Relaxed point defects in In2C3N6 (P321)

Each is one defect in a periodic cell, named by the atoms that it adds and removes. Nearby atoms may have rearranged, and its site needn't be the most stable one. Unless it was free, the lattice is the bulk crystal's, which may come from another functional.

One interstitial N atom (C36In24N73, charge +3), loosely relaxed in r2SCAN+rVV10:
133
Lattice="9.0403 5.2194 0 0 10.4388 0 0 0 19.3459" pbc="T T T"
C 5.294 5.207 0.003
C 1.842 7.245 -0.002
N 1.875 3.097 1.212
N 5.337 5.187 1.232
N 7.883 7.19 1.223
N 1.883 7.26 1.226
N 5.471 9.246 1.197
N 2.649 10.363 1.17
N 8.435 10.379 1.188
N 5.426 11.538 1.207
N 7.775 13.573 1.218
N 5.675 10.396 1.791
In 9.012 12.121 2.418
In 2.831 1.654 2.528
In 0.001 3.477 2.496
In 6.141 6.881 2.487
In 2.83 8.67 2.618
In 6.101 13.941 2.582
N 4.206 3.043 3.49
N 4.26 7.315 3.491
N 1.051 1.984 3.697
N 0.699 5.204 3.651
N 6.695 5.201 3.744
N 1.005 8.391 3.673
N 7.216 8.392 3.672
N 3.515 10.395 3.75
N 7.193 12.405 3.665
C 3.953 3.292 4.687
C 4.232 6.998 4.697
C 0.954 5.367 4.84
C 1.089 1.759 4.907
C 6.963 5.347 4.937
C 0.834 8.588 4.878
C 6.965 8.583 4.859
C 3.869 10.555 4.918
C 7.194 12.159 4.869
N 3.678 3.485 5.853
N 4.262 6.684 5.869
N 1.194 5.587 6.017
N 6.687 8.723 6.039
N 1.176 1.512 6.094
N 7.201 5.548 6.108
N 0.655 8.739 6.068
N 4.187 10.78 6.069
N 7.247 11.911 6.061
In 3.049 5.263 7.126
In 6.054 10.481 7.224
In 0.016 0.034 7.278
In 3.035 1.787 7.355
In 0.027 6.978 7.374
In 6.042 7.022 7.362
N 2.405 3.566 8.426
N 4.83 5.558 8.446
N 1.912 6.705 8.465
N 7.887 6.714 8.493
N 5.344 8.765 8.496
N 7.878 10.741 8.503
N 1.852 10.779 8.508
N 4.899 11.943 8.481
N 8.397 13.958 8.5
C 2.109 3.67 9.615
C 4.846 5.237 9.632
C 2.134 6.849 9.66
C 8.105 6.858 9.689
C 5.089 8.866 9.69
C 1.873 10.477 9.694
C 7.888 10.464 9.696
C 5.098 12.073 9.683
C 8.119 14.062 9.688
N 1.847 3.813 10.8
N 4.811 4.917 10.814
N 2.382 6.951 10.856
N 8.351 6.956 10.882
N 4.861 9.014 10.884
N 1.831 10.173 10.878
N 7.843 10.183 10.885
N 5.326 12.161 10.882
N 7.872 14.214 10.876
In 0.002 3.499 11.985
In 6.01 3.484 11.984
In 3.005 8.702 12.012
In 3.004 5.224 12.138
In 9.029 5.231 12.116
In 6.019 10.445 12.148
N 0.65 1.76 13.278
N 1.17 4.89 13.311
N 7.166 4.934 13.271
N 1.155 8.976 13.28
N 7.216 9.002 13.312
N 6.649 12.205 13.32
N 4.21 3.804 13.358
N 3.648 6.975 13.365
N 4.176 10.118 13.354
C 0.84 1.87 14.474
C 4.153 3.473 14.529
C 0.903 5.069 14.489
C 6.92 5.091 14.45
C 3.899 7.106 14.549
C 1.066 8.672 14.456
C 7.131 8.715 14.493
C 3.908 10.296 14.526
C 6.878 12.293 14.514
N 6.646 5.203 15.644
N 1.011 2.02 15.682
N 4.16 3.142 15.722
N 0.606 5.196 15.674
N 1.033 8.385 15.65
N 7.109 8.438 15.691
N 3.608 10.422 15.719
N 7.082 12.421 15.72
N 4.12 7.293 15.752
In 2.843 1.739 16.764
In 5.997 6.91 16.783
In 8.946 12.146 16.827
In 5.998 3.529 16.875
In 2.823 8.688 16.853
In 8.953 8.708 16.908
N 1.831 3.203 18.107
N 5.241 5.227 18.121
N 1.784 7.209 18.12
N 7.73 7.258 18.123
N 8.185 10.448 18.098
N 2.136 10.45 18.121
N 7.794 13.647 18.114
N 4.771 8.577 18.271
N 4.787 12.278 18.284
C 1.861 3.138 19.33
C 7.799 7.215 19.342
C 5.089 9.058 19.301
C 2.356 10.406 19.316
C 8.332 10.413 19.313
C 5.084 11.756 19.302
C 7.777 13.62 19.336

One interstitial N atom (C36In24N73, charge -1), loosely relaxed in r2SCAN+rVV10:
133
Lattice="9.0403 5.2194 0 0 10.4388 0 0 0 19.3459" pbc="T T T"
C 1.905 3.469 0.018
C 1.912 7.006 0.039
C 4.976 8.484 0.016
C 2.124 10.452 0.009
C 8.248 10.464 0.011
C 4.981 12.441 0.013
N 1.693 9.657 1.011
N 1.677 11.27 0.99
N 1.828 3.636 1.228
N 5.243 5.265 1.215
N 7.821 7.321 1.189
N 4.85 8.538 1.235
N 8.105 10.497 1.23
N 4.864 12.483 1.234
N 7.821 13.711 1.204
N 1.87 6.89 1.257
In 2.929 1.91 2.358
In 5.985 7.009 2.387
In 2.944 8.649 2.435
In 8.977 8.778 2.423
In 8.987 12.217 2.367
In 5.986 3.535 2.456
N 3.489 10.509 3.569
N 1.133 2.22 3.704
N 4.142 3.246 3.66
N 0.497 5.278 3.695
N 6.64 5.279 3.653
N 4.17 7.313 3.68
N 1.141 8.327 3.696
N 7.155 8.421 3.658
N 7.164 12.562 3.673
C 3.82 10.614 4.742
C 6.904 5.376 4.843
C 6.923 8.562 4.848
C 7.135 12.227 4.848
C 1.099 1.845 4.863
C 3.909 3.377 4.853
C 0.822 5.37 4.866
C 4.133 6.989 4.859
C 0.896 8.517 4.874
N 4.116 10.765 5.929
N 1.139 1.467 6.033
N 3.653 3.467 6.047
N 7.141 5.515 6.037
N 4.161 6.665 6.041
N 6.663 8.663 6.043
N 7.17 11.887 6.026
N 1.106 5.512 6.053
N 0.631 8.659 6.065
In 5.952 10.426 7.128
In 2.957 5.215 7.195
In 9.011 5.213 7.173
In 2.966 1.715 7.296
In 5.989 6.946 7.334
In 8.987 12.158 7.343
N 5.297 8.708 8.448
N 2.33 3.474 8.487
N 4.784 5.505 8.499
N 1.794 6.611 8.527
N 7.836 6.623 8.5
N 1.783 10.709 8.478
N 7.774 10.708 8.478
N 4.812 11.824 8.462
N 8.328 13.927 8.485
C 5.079 8.817 9.649
C 5.094 11.998 9.642
C 2.096 3.591 9.683
C 4.841 5.195 9.683
C 2.075 6.778 9.707
C 8.11 6.785 9.683
C 1.834 10.399 9.662
C 7.842 10.397 9.659
C 8.106 14.038 9.683
N 4.885 8.963 10.847
N 1.831 10.093 10.847
N 7.854 10.094 10.847
N 5.405 12.124 10.82
N 1.884 3.753 10.878
N 4.843 4.891 10.869
N 2.388 6.897 10.885
N 8.418 6.9 10.862
N 7.905 14.189 10.881
In 0.026 3.446 12.021
In 3.042 8.668 12.036
In 6.046 13.875 12.017
In 3.043 5.188 12.198
In 0.041 10.407 12.18
In 6.044 10.407 12.158
N 0.688 1.736 13.326
N 4.236 3.721 13.335
N 1.174 4.895 13.309
N 7.2 4.9 13.295
N 1.224 8.956 13.325
N 7.25 8.961 13.319
N 4.193 10.119 13.27
N 6.719 12.17 13.316
N 3.697 6.948 13.359
C 1.015 1.877 14.503
C 4.241 3.427 14.527
C 0.964 5.073 14.504
C 6.988 5.075 14.488
C 4.005 7.095 14.537
C 1.237 8.666 14.518
C 7.266 8.672 14.51
C 3.988 10.297 14.473
C 7.045 12.308 14.491
N 1.31 2.073 15.672
N 4.305 3.132 15.712
N 0.732 5.203 15.697
N 6.754 5.203 15.682
N 4.289 7.293 15.711
N 1.306 8.369 15.7
N 7.338 8.373 15.694
N 3.763 10.429 15.66
N 7.339 12.5 15.663
In 6.142 6.948 16.887
In 0.124 6.951 16.915
In 6.149 13.903 16.949
In 0.124 3.458 16.978
In 3.108 8.706 17.037
In 3.114 12.15 16.965
N 2 3.296 18.146
N 5.382 5.213 18.112
N 8.051 7.095 18.103
N 5.086 8.439 18.143
N 8.392 10.431 18.138
N 5.08 12.389 18.139
N 8.054 13.714 18.107
N 1.971 7.128 18.159
N 2.585 10.446 18.163
C 5.313 5.24 19.336
C 7.944 7.202 19.322
C 7.944 13.716 19.33

One interstitial N atom (C36In24N73, charge -3), loosely relaxed in r2SCAN+rVV10:
133
Lattice="9.0403 5.2194 0 0 10.4388 0 0 0 19.3459" pbc="T T T"
C 1.915 3.341 0.017
C 4.872 8.509 0.008
C 2.274 10.514 0.024
C 8.33 10.484 0.023
C 7.903 13.743 0.031
C 4.88 12.523 0.103
N 1.934 3.496 1.223
N 5.194 5.366 1.197
N 1.826 7.395 1.198
N 7.846 7.475 1.168
N 4.806 8.588 1.227
N 8.344 10.55 1.238
N 2.242 10.646 1.235
N 7.872 13.841 1.248
N 4.889 12.655 1.314
In 8.993 12.283 2.433
In 5.994 7.165 2.476
In 2.947 8.894 2.482
In 3.013 2.002 2.566
In 0.038 3.443 2.635
In 6.112 3.845 2.657
N 1.124 8.544 3.634
N 7.066 8.848 3.598
N 3.75 10.595 3.601
N 0.641 5.394 3.685
N 4.063 7.473 3.72
N 7.23 12.68 3.74
N 4.302 3.376 3.768
N 6.476 5.601 3.771
N 1.426 2.448 3.904
N 8.644 6.291 4.103
C 7.526 5.77 4.649
C 0.761 1.546 4.695
C 0.954 8.519 4.849
C 6.918 8.746 4.807
C 3.997 10.576 4.798
C 0.914 5.366 4.871
C 4.05 7.068 4.871
C 7.177 12.25 4.884
C 4.096 3.417 4.965
N 1.222 1.187 5.89
N 7.295 5.456 5.944
N 4.111 6.674 6.035
N 0.741 8.486 6.049
N 6.733 8.637 6.018
N 4.194 10.602 6.004
N 7.192 11.815 6.031
N 1.127 5.356 6.083
N 3.858 3.411 6.169
In 6.078 6.757 7.12
In 2.89 12.094 7.138
In 9.033 15.582 7.096
In 3.013 5.145 7.175
In 5.99 10.327 7.187
In 9.019 12.061 7.305
N 2.316 3.39 8.486
N 4.807 5.456 8.495
N 1.81 6.521 8.525
N 5.396 8.548 8.464
N 1.791 10.658 8.492
N 7.794 10.659 8.499
N 4.756 11.717 8.485
N 8.392 13.827 8.478
N 7.798 6.537 8.555
C 5.135 8.701 9.643
C 2.085 3.515 9.674
C 4.851 5.153 9.672
C 2.067 6.709 9.702
C 8.056 6.717 9.724
C 1.84 10.369 9.67
C 7.859 10.368 9.683
C 5.046 11.912 9.652
C 8.136 13.95 9.663
N 4.895 8.902 10.839
N 5.367 12.057 10.835
N 1.872 3.689 10.876
N 4.843 4.855 10.868
N 2.351 6.846 10.888
N 8.361 6.845 10.917
N 1.834 10.075 10.87
N 7.874 10.088 10.877
N 7.902 14.119 10.859
In 0.012 3.377 11.998
In 3.034 8.623 11.98
In 6.036 13.818 11.972
In 6.025 10.349 12.132
In 0.013 10.353 12.142
In 3.027 5.122 12.153
N 0.67 1.669 13.337
N 4.225 3.678 13.32
N 1.174 4.815 13.314
N 7.2 4.794 13.307
N 3.678 6.895 13.321
N 1.211 8.895 13.316
N 7.23 8.911 13.302
N 4.181 10.036 13.316
N 6.668 12.109 13.33
C 0.965 1.821 14.517
C 4.205 3.383 14.509
C 0.922 5.018 14.496
C 6.947 4.995 14.489
C 3.967 7.049 14.501
C 1.184 8.613 14.506
C 7.209 8.626 14.493
C 3.933 10.239 14.5
C 6.959 12.259 14.512
N 1.23 2.028 15.693
N 4.24 3.088 15.696
N 6.67 5.147 15.67
N 0.645 5.168 15.677
N 4.23 7.255 15.679
N 1.208 8.332 15.698
N 7.242 8.341 15.681
N 3.661 10.392 15.683
N 7.223 12.461 15.691
In 0.009 6.904 16.917
In 6.064 6.902 16.9
In 0.025 3.432 16.988
In 3.034 8.659 16.971
In 3.045 12.139 16.961
In 6.034 13.87 17.011
N 1.892 3.193 18.132
N 5.304 5.206 18.095
N 1.913 7.097 18.11
N 7.935 7.094 18.091
N 4.932 8.434 18.128
N 2.305 10.392 18.139
N 8.312 10.406 18.133
N 7.938 13.642 18.148
N 4.888 12.396 18.213
C 5.252 5.28 19.334
C 1.869 7.244 19.334
C 7.892 7.283 19.317

One interstitial N atom (C36In24N73, charge +2, atomic moments summing to 0.7 μB), loosely relaxed in r2SCAN+rVV10:
133
Lattice="9.0403 5.2194 0 0 10.4388 0 0 0 19.3459" pbc="T T T"
C 5.287 5.232 0.011
C 1.836 7.201 0.012
C 7.85 7.196 0.002
C 2.256 10.372 0.019
N 1.968 3.141 1.206
N 5.349 5.265 1.24
N 1.887 7.225 1.239
N 7.94 7.198 1.23
N 5.32 9.134 1.164
N 2.335 10.341 1.25
N 8.468 10.374 1.166
N 5.123 11.486 1.155
N 7.742 13.571 1.219
N 5.57 10.345 1.787
In 6.131 7.001 2.44
In 8.983 12.125 2.398
In 0.068 3.475 2.47
In 2.933 12.081 2.467
In 6.119 3.595 2.578
In 2.819 8.681 2.594
N 4.237 3.075 3.499
N 4.259 7.352 3.519
N 0.69 5.226 3.648
N 1.159 2.034 3.69
N 6.714 5.3 3.721
N 1.011 8.366 3.678
N 7.266 8.432 3.675
N 7.18 12.458 3.677
N 3.477 10.401 3.776
C 3.978 3.315 4.694
C 4.236 7.028 4.718
C 0.953 5.384 4.834
C 1.152 1.784 4.891
C 6.98 5.41 4.915
C 0.843 8.583 4.876
C 7 8.61 4.859
C 3.86 10.566 4.928
C 7.192 12.196 4.876
N 3.696 3.497 5.861
N 4.269 6.706 5.89
N 1.196 5.597 6.013
N 6.705 8.738 6.038
N 1.204 1.52 6.08
N 7.214 5.571 6.096
N 0.669 8.75 6.067
N 4.198 10.798 6.076
N 7.257 11.93 6.064
In 3.058 5.273 7.124
In 6.059 10.495 7.217
In 0.033 0.058 7.268
In 3.051 1.796 7.352
In 0.036 6.998 7.373
In 6.048 7.038 7.354
N 2.412 3.578 8.424
N 4.843 5.568 8.444
N 1.922 6.717 8.455
N 7.896 6.724 8.494
N 5.363 8.779 8.489
N 1.854 10.801 8.521
N 7.882 10.765 8.502
N 4.912 11.956 8.479
N 8.41 13.98 8.509
C 2.106 3.677 9.61
C 4.855 5.244 9.629
C 2.133 6.856 9.653
C 8.106 6.859 9.691
C 5.093 8.879 9.68
C 1.865 10.486 9.705
C 7.884 10.473 9.691
C 5.107 12.08 9.682
C 8.121 14.08 9.694
N 1.836 3.816 10.795
N 4.812 4.92 10.809
N 2.368 6.954 10.852
N 8.345 6.951 10.887
N 4.852 9.024 10.871
N 1.815 10.168 10.885
N 7.831 10.175 10.876
N 5.331 12.163 10.882
N 7.864 14.226 10.881
In 6.005 3.486 11.999
In 2.997 8.705 12.013
In 9.033 8.715 11.989
In 3.004 5.223 12.129
In 9.025 5.223 12.141
In 6.013 10.443 12.157
N 0.66 1.762 13.291
N 4.201 3.795 13.337
N 1.16 4.898 13.303
N 7.162 4.921 13.306
N 3.649 6.975 13.337
N 1.163 8.979 13.305
N 7.209 8.997 13.31
N 6.657 12.206 13.321
N 4.168 10.113 13.353
C 0.872 1.858 14.487
C 4.145 3.456 14.509
C 0.894 5.059 14.486
C 6.906 5.066 14.489
C 3.896 7.09 14.526
C 1.089 8.663 14.481
C 7.139 8.681 14.487
C 3.903 10.272 14.532
C 6.891 12.296 14.515
N 1.061 1.993 15.693
N 4.154 3.118 15.694
N 0.598 5.173 15.67
N 6.616 5.166 15.678
N 4.114 7.256 15.727
N 1.071 8.356 15.67
N 7.132 8.374 15.676
N 3.605 10.383 15.722
N 7.099 12.428 15.718
In 2.894 1.703 16.816
In 5.978 6.902 16.822
In 8.954 12.127 16.843
In 5.961 3.471 16.92
In 2.862 8.653 16.905
In 8.959 8.67 16.914
N 1.823 3.199 18.103
N 5.219 5.202 18.132
N 1.77 7.16 18.134
N 7.77 7.202 18.128
N 2.201 10.412 18.148
N 8.157 10.42 18.081
N 7.827 13.657 18.116
N 4.784 8.461 18.203
N 4.8 12.329 18.213
C 1.901 3.161 19.325
C 5.049 8.9 19.283
C 8.324 10.398 19.296
C 5.004 11.799 19.272
C 7.776 13.623 19.334

One interstitial N atom (C36In24N73, charge -2, atomic moments summing to 0.7 μB), loosely relaxed in r2SCAN+rVV10:
133
Lattice="9.0403 5.2194 0 0 10.4388 0 0 0 19.3459" pbc="T T T"
C 1.897 3.316 0.022
C 1.87 7.241 -0.001
C 2.279 10.504 0.022
C 8.328 10.482 0.016
C 7.899 13.738 0.025
C 4.882 12.508 0.087
N 1.902 3.474 1.23
N 5.223 5.387 1.201
N 1.831 7.412 1.208
N 7.866 7.442 1.197
N 4.818 8.604 1.217
N 2.25 10.647 1.235
N 8.348 10.574 1.233
N 7.869 13.863 1.242
N 4.882 12.663 1.298
In 9.003 12.329 2.425
In 2.988 1.975 2.533
In 5.999 7.16 2.459
In 2.976 8.891 2.477
In 0.006 3.564 2.583
In 6.061 3.785 2.603
N 1.135 8.592 3.635
N 7.021 8.893 3.563
N 3.74 10.606 3.605
N 4.241 3.384 3.737
N 0.656 5.423 3.675
N 6.553 5.542 3.702
N 4.104 7.462 3.714
N 7.228 12.686 3.73
N 1.305 2.359 3.798
N 8.472 6.564 4.383
C 7.435 5.757 4.695
C 0.713 1.628 4.785
C 0.961 8.561 4.85
C 6.883 8.77 4.773
C 3.991 10.591 4.802
C 4.051 3.417 4.938
C 0.929 5.398 4.865
C 4.094 7.054 4.866
C 7.186 12.255 4.875
N 1.218 1.249 5.942
N 7.234 5.39 5.967
N 4.157 6.65 6.025
N 0.741 8.524 6.05
N 6.711 8.641 5.985
N 4.194 10.615 6.007
N 7.214 11.821 6.021
N 3.822 3.409 6.143
N 1.15 5.388 6.072
In 0.004 10.371 7.128
In 3.03 5.149 7.19
In 6.078 6.813 7.176
In 6.008 10.344 7.18
In 2.924 12.088 7.189
In 9.035 12.085 7.317
N 2.333 3.398 8.484
N 4.834 5.467 8.493
N 1.831 6.536 8.513
N 7.843 6.561 8.516
N 5.411 8.574 8.464
N 1.816 10.656 8.503
N 7.811 10.666 8.493
N 4.785 11.74 8.48
N 8.402 13.847 8.482
C 5.138 8.715 9.646
C 2.092 3.519 9.673
C 4.866 5.155 9.672
C 2.079 6.714 9.695
C 8.088 6.725 9.695
C 1.854 10.366 9.684
C 7.866 10.364 9.676
C 5.064 11.923 9.654
C 8.137 13.962 9.668
N 4.89 8.905 10.837
N 5.375 12.057 10.838
N 1.873 3.688 10.872
N 4.844 4.846 10.862
N 2.354 6.843 10.883
N 8.374 6.841 10.889
N 1.835 10.069 10.88
N 7.869 10.071 10.866
N 7.898 14.123 10.861
In 0.018 3.376 12.003
In 3.032 8.615 11.99
In 6.035 13.819 11.985
In 0.015 10.345 12.145
In 6.03 10.344 12.136
In 3.029 5.118 12.156
N 0.664 1.664 13.333
N 4.226 3.672 13.326
N 1.173 4.813 13.319
N 7.199 4.799 13.306
N 3.685 6.89 13.316
N 1.209 8.891 13.321
N 7.233 8.901 13.304
N 4.187 10.031 13.318
N 6.674 12.103 13.325
C 0.96 1.805 14.514
C 4.204 3.371 14.514
C 0.925 5.003 14.504
C 6.954 4.987 14.491
C 3.971 7.031 14.499
C 1.184 8.601 14.509
C 7.213 8.605 14.492
C 3.94 10.226 14.503
C 6.964 12.243 14.508
N 1.224 1.999 15.692
N 4.238 3.069 15.699
N 0.65 5.143 15.688
N 6.682 5.126 15.676
N 4.23 7.225 15.679
N 1.212 8.311 15.699
N 7.249 8.308 15.678
N 3.666 10.369 15.687
N 7.225 12.435 15.689
In 0.015 6.884 16.906
In 6.061 6.88 16.895
In 3.039 12.113 16.941
In 0.024 3.407 16.981
In 3.036 8.627 16.967
In 6.037 13.847 16.994
N 1.889 3.162 18.141
N 5.302 5.175 18.103
N 1.908 7.075 18.125
N 7.923 7.091 18.115
N 4.932 8.408 18.12
N 2.308 10.368 18.142
N 8.306 10.384 18.132
N 7.933 13.611 18.147
N 4.891 12.356 18.204
C 5.265 5.276 19.336
C 7.894 7.267 19.338
C 4.876 8.504 19.343

One interstitial C atom (C37In24N72, charge +4), loosely relaxed in r2SCAN+rVV10:
133
Lattice="9.0403 5.2194 0 0 10.4388 0 0 0 19.3459" pbc="T T T"
C 1.776 3.201 0.003
C 1.764 7.237 0.001
C 8.306 10.41 0.025
C 2.235 10.46 0.006
C 8.079 14.2 0.011
C 5.332 5.242 0.144
C 8.153 6.693 0.14
N 4.642 8.567 1.147
N 1.638 3.171 1.226
N 1.655 7.291 1.229
N 2.041 10.476 1.224
N 4.776 12.44 1.202
N 8.204 10.373 1.259
N 7.988 14.439 1.273
N 5.225 5.236 1.393
N 8.09 6.412 1.409
C 7.964 5.182 1.942
In 2.862 1.74 2.418
In 5.588 7.12 2.38
In 5.785 3.35 2.543
In 2.77 8.806 2.494
In 9.021 12.045 2.502
In 8.992 8.716 2.586
N 7.464 4.991 3.193
N 7.056 8.205 3.489
N 7.132 12.466 3.553
N 1.064 1.99 3.707
N 4.004 3.253 3.67
N 3.953 7.307 3.716
N 0.998 8.409 3.676
N 3.567 10.482 3.653
N 0.538 5.176 3.782
C 7.548 5.459 4.384
C 6.843 8.473 4.693
C 3.905 10.61 4.831
C 7.166 12.182 4.765
C 1.138 1.744 4.91
C 3.865 3.386 4.891
C 4.105 6.98 4.893
C 0.852 8.567 4.885
C 0.89 5.328 4.953
N 7.447 5.668 5.547
N 6.656 8.678 5.869
N 7.27 11.882 5.936
N 4.293 6.62 6.041
N 4.213 10.792 5.997
N 1.247 1.463 6.089
N 3.698 3.487 6.086
N 1.202 5.542 6.104
N 0.676 8.688 6.084
In 6.057 10.479 7.167
In 3.05 5.227 7.288
In 0.101 10.432 7.263
In 0.026 6.971 7.408
In 6.02 7.023 7.36
In 3.07 12.189 7.397
N 7.887 6.619 8.367
N 5.404 8.782 8.441
N 2.374 3.5 8.511
N 4.9 5.516 8.491
N 1.904 6.703 8.497
N 1.896 10.71 8.514
N 7.867 10.718 8.469
N 4.944 11.909 8.483
N 8.351 13.955 8.492
C 8.123 6.793 9.573
C 5.126 8.878 9.638
C 2.11 3.601 9.703
C 4.913 5.222 9.684
C 2.119 6.844 9.696
C 1.895 10.438 9.71
C 7.883 10.41 9.658
C 5.174 12.047 9.68
C 8.104 14.072 9.69
N 8.395 6.915 10.753
N 4.881 9.014 10.824
N 7.846 10.1 10.841
N 1.875 3.748 10.893
N 4.859 4.921 10.866
N 2.361 6.942 10.888
N 1.845 10.161 10.898
N 5.429 12.145 10.872
N 7.881 14.233 10.881
In 0.004 3.449 11.99
In 3.04 8.695 12.019
In 6.035 13.906 12.035
In 3.032 5.212 12.143
In 0.012 10.422 12.156
In 6.062 10.427 12.171
N 0.622 1.748 13.313
N 4.213 3.76 13.315
N 1.162 4.913 13.28
N 3.692 6.963 13.311
N 1.209 8.985 13.326
N 4.211 10.106 13.304
N 7.213 4.897 13.378
N 7.255 8.99 13.392
N 6.693 12.189 13.387
C 0.927 1.855 14.492
C 4.171 3.487 14.502
C 0.957 5.081 14.467
C 3.934 7.068 14.498
C 1.175 8.715 14.514
C 3.983 10.291 14.489
C 6.988 5.075 14.558
C 7.246 8.669 14.567
C 6.988 12.325 14.561
N 1.196 2.009 15.681
N 4.18 3.221 15.703
N 0.729 5.203 15.67
N 4.149 7.22 15.701
N 1.196 8.449 15.716
N 3.733 10.425 15.683
N 6.735 5.201 15.765
N 7.301 8.343 15.761
N 7.256 12.519 15.753
In 0.085 6.92 16.802
In 5.984 6.955 16.784
In 3.046 12.16 16.82
In 0.099 3.514 16.897
In 6.002 3.476 16.888
In 3.034 8.71 16.896
N 1.922 3.211 18.136
N 1.886 7.204 18.134
N 4.985 8.438 18.068
N 2.402 10.45 18.142
N 4.95 12.426 18.102
N 8.393 10.449 18.153
N 5.471 5.24 18.287
N 8.06 13.751 18.264
N 8.087 7.142 18.397
C 4.824 8.49 19.275
C 4.872 12.445 19.32

One interstitial C atom (C37In24N72, charge +3, atomic moments summing to 0.6 μB), loosely relaxed in r2SCAN+rVV10:
133
Lattice="9.0403 5.2194 0 0 10.4388 0 0 0 19.3459" pbc="T T T"
C 1.778 3.197 0.012
C 1.786 7.226 0.012
C 8.298 10.422 0.038
C 5.229 5.215 0.076
C 7.984 6.74 0.059
C 7.994 14.148 0.059
N 1.635 3.175 1.235
N 1.658 7.28 1.237
N 4.694 8.506 1.182
N 2.08 10.448 1.218
N 4.786 12.395 1.224
N 5.03 5.199 1.302
N 7.865 6.465 1.3
N 8.183 10.399 1.27
N 7.876 14.436 1.294
C 7.99 5.228 1.961
In 2.863 1.721 2.416
In 5.687 7.016 2.368
In 5.76 3.416 2.498
In 2.832 8.764 2.483
In 8.994 12.089 2.503
In 8.982 8.73 2.578
N 7.18 5.188 3.149
N 7.06 8.272 3.512
N 7.132 12.553 3.574
N 1.036 1.979 3.69
N 4.004 3.22 3.669
N 4.013 7.27 3.7
N 1.02 8.429 3.675
N 3.557 10.462 3.665
N 0.533 5.201 3.77
C 7.464 5.39 4.394
C 6.861 8.499 4.718
C 3.895 10.599 4.839
C 7.164 12.23 4.773
C 1.119 1.742 4.894
C 3.865 3.369 4.885
C 0.891 5.341 4.939
C 4.142 6.956 4.88
C 0.887 8.567 4.888
N 7.459 5.562 5.567
N 6.661 8.675 5.903
N 7.269 11.898 5.937
N 4.308 6.61 6.04
N 4.204 10.793 6.005
N 1.237 1.473 6.077
N 3.701 3.483 6.082
N 1.207 5.543 6.093
N 0.727 8.674 6.092
In 0.087 10.425 7.225
In 6.053 10.478 7.153
In 3.055 5.227 7.278
In 0.032 6.969 7.393
In 6.023 7.034 7.361
In 3.06 12.186 7.389
N 7.887 6.618 8.371
N 5.396 8.784 8.449
N 2.378 3.501 8.517
N 4.902 5.525 8.5
N 1.899 6.686 8.51
N 1.874 10.72 8.511
N 7.862 10.718 8.46
N 4.936 11.903 8.486
N 8.349 13.952 8.478
C 8.133 6.795 9.573
C 5.128 8.881 9.646
C 7.887 10.413 9.649
C 2.123 3.605 9.71
C 4.917 5.228 9.693
C 2.123 6.832 9.707
C 1.886 10.437 9.703
C 5.176 12.05 9.68
C 8.11 14.072 9.678
N 8.416 6.92 10.751
N 4.892 9.02 10.835
N 7.859 10.11 10.834
N 1.894 3.753 10.902
N 4.869 4.925 10.875
N 2.375 6.936 10.897
N 1.848 10.152 10.891
N 5.443 12.154 10.87
N 7.895 14.234 10.87
In 0.021 3.46 11.991
In 3.05 8.698 12.021
In 6.052 13.91 12.037
In 3.039 5.212 12.164
In 0.025 10.423 12.153
In 6.071 10.436 12.166
N 0.639 1.753 13.309
N 4.235 3.764 13.331
N 1.172 4.912 13.31
N 3.713 6.971 13.322
N 1.224 8.987 13.337
N 4.219 10.123 13.304
N 7.223 4.9 13.36
N 7.264 8.986 13.359
N 6.71 12.192 13.389
C 0.95 1.867 14.487
C 4.207 3.485 14.519
C 0.962 5.083 14.498
C 7.01 5.073 14.548
C 3.98 7.078 14.507
C 1.197 8.706 14.524
C 7.26 8.675 14.539
C 3.995 10.3 14.492
C 7.011 12.327 14.563
N 1.225 2.03 15.673
N 4.231 3.205 15.715
N 0.73 5.207 15.699
N 4.215 7.233 15.703
N 1.229 8.427 15.721
N 7.316 8.356 15.729
N 3.748 10.426 15.686
N 6.771 5.199 15.752
N 7.282 12.519 15.752
In 6.049 6.956 16.831
In 3.068 12.159 16.845
In 0.102 3.493 16.923
In 0.097 6.937 16.855
In 3.071 8.703 16.918
In 6.048 13.911 16.936
N 1.934 3.203 18.146
N 1.928 7.19 18.147
N 4.996 8.46 18.093
N 2.375 10.442 18.127
N 4.95 12.406 18.121
N 5.455 5.232 18.225
N 8.402 10.445 18.167
N 7.986 7.184 18.296
N 8 13.681 18.304
C 4.851 8.476 19.305
C 2.24 10.443 19.342
C 4.874 12.41 19.34
